Relaxed structures: Sc3Ni2In4

One point defect at a time was put into Sc3Ni2In4: Ni vacancy (9-fold site); Ni-on-In antisite (11-fold site). The perfect cell has 27 atoms. Its lattice was held, and the atoms relaxed.

Sc3Ni2In4 (P-6), relaxed in r2SCAN:
{"group": "P-6", "cell": {"a": 7.547, "c": 3.501}, "sites": [["In", "1f", "2/3", "1/3", 0.5], ["In", "3k", 0.0027, 0.2582, 0.5], ["Ni", "1a", 0, 0, 0], ["Ni", "1d", "1/3", "2/3", 0.5], ["Sc", "3j", 0.0401, 0.6211, 0]]}

Sc3Ni2In4 (P-6), relaxed in PBEsol:
{"group": "P-6", "cell": {"a": 7.492, "c": 3.463}, "sites": [["In", "1e", "2/3", "1/3", 0], ["In", "3j", 0.0029, 0.7434, 0], ["Ni", "1b", 0, 0, 0.5], ["Ni", "1c", "1/3", "2/3", 0], ["Sc", "3k", 0.039, 0.4181, 0.5]]}

A neutral Ni vacancy (9-fold site) in Sc3Ni2In4 (P-6), 27-atom cell, relaxed in r2SCAN:
{"group": "R3", "cell": {"a": 13.072, "c": 10.502}, "sites": [["In", "9b", 0.0005, 0.3327, 0.4999], ["In", "9b", 0.0838, 0.8376, 0.8335], ["In", "9b", 0.0843, 0.8372, 0.4991], ["In", "9b", 0.085, 0.8378, 0.1673], ["Ni", "3a", 0, 0, 0.1612], ["Ni", "3a", 0, 0, 0.8393], ["Ni", "9b", 0.0001, 0.668, 0], ["Sc", "9b", 0.1772, 0.0653, 0.6677], ["Sc", "9b", 0.1793, 0.0667, 0.3319], ["Sc", "9b", 0.1815, 0.068, 0.0003]]}

A neutral Ni vacancy (9-fold site) in Sc3Ni2In4 (P-6), 27-atom cell, relaxed in PBEsol:
{"group": "R3", "cell": {"a": 12.976, "c": 10.389}, "sites": [["In", "9b", 0.0005, 0.3345, 0.1666], ["In", "9b", 0.0841, 0.8384, 0.8335], ["In", "9b", 0.0845, 0.8378, 0.499], ["In", "9b", 0.0852, 0.8385, 0.1674], ["Ni", "3a", 0, 0, 0.1612], ["Ni", "3a", 0, 0, 0.8394], ["Ni", "9b", 0.0001, 0.668, 0], ["Sc", "9b", 0.1771, 0.0651, 0.6672], ["Sc", "9b", 0.1793, 0.0665, 0.3323], ["Sc", "9b", 0.1817, 0.068, 0.0004]]}

A neutral Ni-on-In antisite (11-fold site) in Sc3Ni2In4 (P-6), 27-atom cell, relaxed in r2SCAN:
{"group": "R3", "cell": {"a": 13.072, "c": 10.502}, "sites": [["In", "3a", 0, 0, 0.5091], ["In", "3a", 0, 0, 0.8198], ["In", "9b", 0.0814, 0.5032, 0.1723], ["In", "9b", 0.0815, 0.236, 0.1658], ["In", "9b", 0.0819, 0.5043, 0.4972], ["Ni", "3a", 0, 0, 0.1658], ["Ni", "9b", 0.0001, 0.6677, 0.1662], ["Ni", "9b", 0.0052, 0.337, 0.0006], ["Sc", "9b", 0.1763, 0.7365, 0.3306], ["Sc", "9b", 0.1883, 0.7332, 0.9963], ["Sc", "9b", 0.1889, 0.729, 0.6727]]}

A neutral Ni-on-In antisite (11-fold site) in Sc3Ni2In4 (P-6), 27-atom cell, relaxed in PBEsol:
{"group": "R3", "cell": {"a": 12.976, "c": 10.389}, "sites": [["In", "3a", 0, 0, 0.5082], ["In", "3a", 0, 0, 0.8201], ["In", "9b", 0.0818, 0.504, 0.1723], ["In", "9b", 0.0819, 0.2359, 0.166], ["In", "9b", 0.0823, 0.5051, 0.4971], ["Ni", "3a", 0, 0, 0.1664], ["Ni", "9b", 0.0001, 0.6678, 0.1662], ["Ni", "9b", 0.0052, 0.3369, 0.0006], ["Sc", "9b", 0.1769, 0.7366, 0.3307], ["Sc", "9b", 0.1885, 0.7333, 0.9963], ["Sc", "9b", 0.1892, 0.7292, 0.6726]]}
